Relaxed structures from a DFT study of interstitial O in amorphous In-Ga-Zn oxide (In:Ga:Zn = 3:1:1)

They can include metastable forms and reference structures, such as a clean host or a free molecule. Learned potentials proposed many of the starting structures, and made any amorphous part.

A periodic cell (Ga14In42O99Zn14, charge -2), relaxed in r2SCAN:
169
Lattice="12.9117 0 0 0 12.9117 0 0 0 12.9117" pbc="T T T"
O 7.879 2.802 0.021
O 2.389 5.444 0.003
O 12.268 5.805 0.184
O 10.566 2.942 0.28
O 10.082 7.909 0.294
O 0.607 3.319 0.39
O 2.1 8.277 0.422
In 12.138 1.721 0.764
O 8.978 5.584 0.785
O 4.84 8.798 0.811
In 6.05 11.349 0.828
O 7.997 12.462 0.821
O 10.882 12.72 0.765
Zn 8.56 9.085 0.939
In 3.635 6.911 1.059
O 3.821 11.471 1.145
O 0.815 0.403 1.209
O 12.026 9.527 1.269
In 3.868 0.749 1.495
In 7.019 1.506 1.462
In 0.873 5.123 1.497
Ga 7.186 6.082 1.457
In 12.713 11.532 1.483
In 10.934 6.395 1.642
In 9.213 3.684 1.714
O 3.077 2.755 1.819
Zn 0.818 8.566 1.831
O 5.35 5.939 1.859
O 5.723 0.149 2.329
O 7.433 7.76 2.385
O 9.283 10.214 2.355
In 9.517 12.426 2.424
O 6.008 3.062 2.535
O 8.937 1.685 2.591
O 10.878 4.531 2.615
In 4.263 4.241 2.734
O 0.152 6.927 2.651
O 2.797 5.85 2.759
In 5.542 8.692 2.841
O 1.075 10.336 2.832
O 7.863 4.974 2.944
O 6.443 10.545 2.875
Zn 2.935 11.046 2.872
Zn 10.953 9.592 3.053
O 12.367 1.776 3.225
O 11.408 11.703 3.244
O 2.809 0.117 3.279
O 10.158 7.387 3.344
O 3.606 9.255 3.321
In 1.646 2.09 3.356
O 0.873 4.122 3.438
Zn 8.088 10.201 3.908
Zn 6.264 12.264 3.97
Ga 6.735 3.974 4.06
In 11.822 3.69 4.207
In 8.287 7.1 4.232
In 1.352 6.107 4.314
O 8.294 12.171 4.297
Zn 9.143 2.114 4.454
In 12.185 0.123 4.638
O 5.082 4.623 4.7
O 11.769 8.98 4.712
O 3.232 2.475 4.806
O 7.281 2.426 4.943
Ga 11.25 7.249 4.853
In 0.681 9.907 4.869
O 5.59 8.219 5.007
O 12.199 5.744 5.109
O 1.122 0.879 5.343
In 3.254 0.359 5.373
O 9.96 3.638 5.361
O 7.467 5.637 5.437
O 1.735 7.975 5.366
In 3.664 8.952 5.373
O 8.187 8.986 5.385
O 5.118 12.331 5.427
O 10.419 0.936 5.465
O 2.494 10.769 5.518
Zn 5.628 6.345 5.719
O 12.665 11.459 5.955
O 12.437 3.027 6.226
O 1.681 5.157 6.233
O 9.935 7.149 6.184
In 9.129 12.44 6.245
In 3.483 3.937 6.314
Ga 6.976 2.144 6.697
In 9.042 5.052 6.703
O 3.936 6.195 6.661
Zn 6.58 9.052 6.831
O 10.009 10.729 6.828
Ga 0.821 1.886 6.852
Ga 9.541 8.886 6.893
Zn 10.593 2.443 7.014
In 12.663 5.01 7.054
O 7.523 0.366 7.238
O 5.276 1.727 7.26
In 2.159 7.11 7.396
Ga 2.443 10.84 7.412
O 3.298 9.121 7.537
In 5.386 12.435 7.503
O 3.221 12.495 7.503
O 2.296 2.625 7.601
O 7.963 3.368 7.6
O 6.083 7.257 7.636
O 0.123 6.92 7.812
In 11.908 10.91 7.788
O 10.849 4.38 7.883
O 5.817 10.45 7.971
O 4.714 4.177 8.077
O 8.237 9.068 8.185
O 9.979 1.066 8.302
O 0.135 1.172 8.422
Ga 4.817 6.017 8.427
O 0.956 10.347 8.367
O 10.981 8.97 8.476
O 8.721 5.761 8.652
Ga 5.064 2.578 8.898
O 3.323 6.878 9.225
In 7.417 7.38 9.234
Zn 7.41 4.268 9.316
In 8.039 0.723 9.353
Zn 4.039 8.774 9.392
In 1.873 1.701 9.527
Ga 10.183 4.722 9.582
In 12.156 7.477 9.624
O 5.938 12.766 9.587
O 11.694 11.671 9.715
O 6.12 5.692 9.829
In 11.479 0.973 9.858
O 6.697 2.47 9.899
In 9.619 9.838 9.882
O 3.89 1.863 10.035
In 6.388 10.729 10.058
O 8.358 11.562 10.19
O 5.838 8.72 10.322
In 0.781 10.693 10.448
O 11.155 3.26 10.475
O 0.671 6.17 10.483
O 2.08 12.591 10.463
O 10.867 6.12 10.562
O 1.508 3.357 10.722
O 8.692 8.11 10.686
O 2.589 9.283 10.708
O 8.782 4.357 10.865
O 9.402 1.096 11.014
In 4.319 0.145 11.123
O 12.454 8.97 11.085
In 2.29 7.081 11.277
In 12.726 4.446 11.492
O 12.644 0.95 11.626
Zn 5.406 5.505 11.637
Ga 9.477 2.843 11.738
O 4.914 11.103 11.655
Zn 6.18 2.608 11.847
In 9.125 6.454 11.823
O 4.324 7.088 11.9
O 10.129 10.356 11.888
Ga 1.309 0.136 12.226
O 4.768 3.833 12.195
Ga 5.936 8.314 12.216
In 9.395 12.24 12.18
O 2.9 1.101 12.532
In 2.725 3.308 12.459
O 6.931 6.704 12.526
Ga 11.325 9.122 12.527
O 1.128 11.145 12.536
O 5.596 0.903 12.72
In 3.15 10.038 12.651
O 7.126 9.743 12.755

A periodic cell (Ga14In42O99Zn14, charge -2), relaxed in HSE06:
169
Lattice="12.9117 0 0 0 12.9117 0 0 0 12.9117" pbc="T T T"
O 7.879 2.804 0.013
O 2.379 5.443 0.033
O 12.235 5.768 0.198
O 10.552 2.904 0.285
O 10.095 7.914 0.293
O 0.604 3.323 0.389
O 2.111 8.284 0.424
In 12.147 1.718 0.714
O 10.885 12.706 0.742
O 8.98 5.59 0.799
O 4.836 8.768 0.825
In 6.048 11.343 0.825
O 8.009 12.449 0.799
Zn 8.566 9.075 0.949
In 3.631 6.904 1.06
O 3.821 11.468 1.141
O 0.795 0.408 1.196
O 12.034 9.556 1.244
In 7.027 1.486 1.422
In 3.881 0.764 1.51
In 0.855 5.123 1.496
Ga 7.172 6.05 1.48
In 12.716 11.547 1.477
In 9.218 3.669 1.703
In 10.915 6.377 1.65
O 3.053 2.755 1.839
O 5.327 5.876 1.807
Zn 0.813 8.574 1.82
O 5.736 0.122 2.286
O 7.395 7.717 2.431
O 9.289 10.216 2.358
In 9.524 12.434 2.398
O 5.906 2.951 2.514
O 8.929 1.671 2.582
O 10.865 4.516 2.626
O 0.151 6.925 2.633
In 4.237 4.25 2.719
O 2.807 5.871 2.781
In 5.533 8.709 2.848
O 1.063 10.348 2.834
O 7.81 4.841 2.887
O 6.438 10.544 2.876
Zn 2.927 11.058 2.867
Zn 10.978 9.63 3.028
O 11.409 11.74 3.232
O 2.817 0.14 3.287
O 12.399 1.779 3.281
O 10.134 7.366 3.345
O 3.612 9.273 3.329
In 1.643 2.103 3.38
O 0.865 4.14 3.43
Zn 8.085 10.228 3.896
Ga 6.684 3.853 3.98
Zn 6.258 12.285 3.956
In 11.828 3.697 4.211
In 1.343 6.113 4.303
In 8.285 7.189 4.281
O 8.298 12.182 4.279
Zn 9.161 2.105 4.45
In 12.19 0.122 4.66
O 5.104 4.59 4.67
O 11.792 8.975 4.658
O 3.194 2.481 4.844
Ga 11.241 7.264 4.836
O 7.291 2.388 4.933
In 0.681 9.911 4.867
O 5.568 8.207 5.007
O 12.192 5.764 5.103
In 3.253 0.371 5.383
O 1.121 0.855 5.391
O 9.971 3.629 5.369
O 7.506 5.705 5.424
O 1.734 7.966 5.364
In 3.649 8.94 5.363
O 8.176 9.041 5.404
O 5.124 12.375 5.421
O 10.42 0.919 5.483
O 2.483 10.746 5.518
Zn 5.636 6.314 5.697
O 12.628 11.429 5.955
O 12.452 3.053 6.233
O 1.668 5.174 6.226
O 9.949 7.201 6.183
In 9.123 12.417 6.211
In 3.467 3.946 6.328
Ga 6.992 2.129 6.691
In 9.029 5.048 6.689
O 3.943 6.152 6.652
Zn 6.56 9.038 6.844
Ga 0.832 1.912 6.862
Ga 9.54 8.907 6.913
O 10.004 10.744 6.87
Zn 10.601 2.459 7.023
In 12.649 5.041 7.04
O 7.562 0.362 7.24
O 5.304 1.71 7.264
In 2.172 7.095 7.382
Ga 2.453 10.824 7.405
O 3.302 9.105 7.525
In 5.395 12.436 7.496
O 3.242 12.469 7.481
O 2.307 2.641 7.612
O 7.949 3.382 7.57
O 6.06 7.252 7.651
In 11.913 10.91 7.815
O 10.849 4.415 7.88
O 0.152 6.911 7.852
O 5.828 10.464 7.966
O 4.723 4.158 8.073
O 8.233 9.036 8.2
O 9.995 1.12 8.349
O 0.155 1.237 8.447
Ga 4.813 5.995 8.426
O 0.97 10.359 8.372
O 10.973 8.993 8.516
O 8.71 5.755 8.635
Ga 5.083 2.563 8.892
O 3.316 6.861 9.21
In 7.398 7.351 9.233
Zn 7.422 4.261 9.309
In 8.058 0.711 9.353
Zn 4.032 8.747 9.399
In 1.892 1.732 9.538
Ga 10.193 4.752 9.583
In 12.172 7.494 9.642
O 5.946 12.766 9.576
O 11.782 11.723 9.711
O 6.114 5.677 9.829
In 11.506 0.989 9.857
O 6.717 2.461 9.885
In 9.55 9.784 9.889
O 3.907 1.849 10.023
In 6.364 10.739 10.047
O 8.345 11.543 10.187
O 5.831 8.734 10.338
In 0.794 10.719 10.445
O 11.173 3.305 10.493
O 0.664 6.192 10.535
O 10.837 6.177 10.542
O 2.103 12.619 10.471
O 1.533 3.368 10.744
O 8.631 8.082 10.706
O 2.596 9.283 10.72
O 8.798 4.364 10.862
O 9.406 1.089 11.02
In 4.324 0.153 11.13
O 12.474 8.986 11.087
In 2.289 7.096 11.291
In 12.749 4.446 11.5
O 12.667 0.967 11.617
Zn 5.401 5.509 11.646
Ga 9.48 2.843 11.729
O 4.922 11.118 11.661
Zn 6.175 2.612 11.833
In 9.122 6.451 11.84
O 10.128 10.35 11.85
O 4.308 7.086 11.899
Ga 1.329 0.145 12.225
O 4.753 3.829 12.173
Ga 5.94 8.304 12.227
In 9.403 12.229 12.164
In 2.728 3.313 12.479
Ga 11.327 9.132 12.512
O 1.148 11.16 12.524
O 2.914 1.109 12.555
O 6.923 6.694 12.55
O 5.604 0.911 12.703
In 3.153 10.041 12.652
O 7.113 9.728 12.795
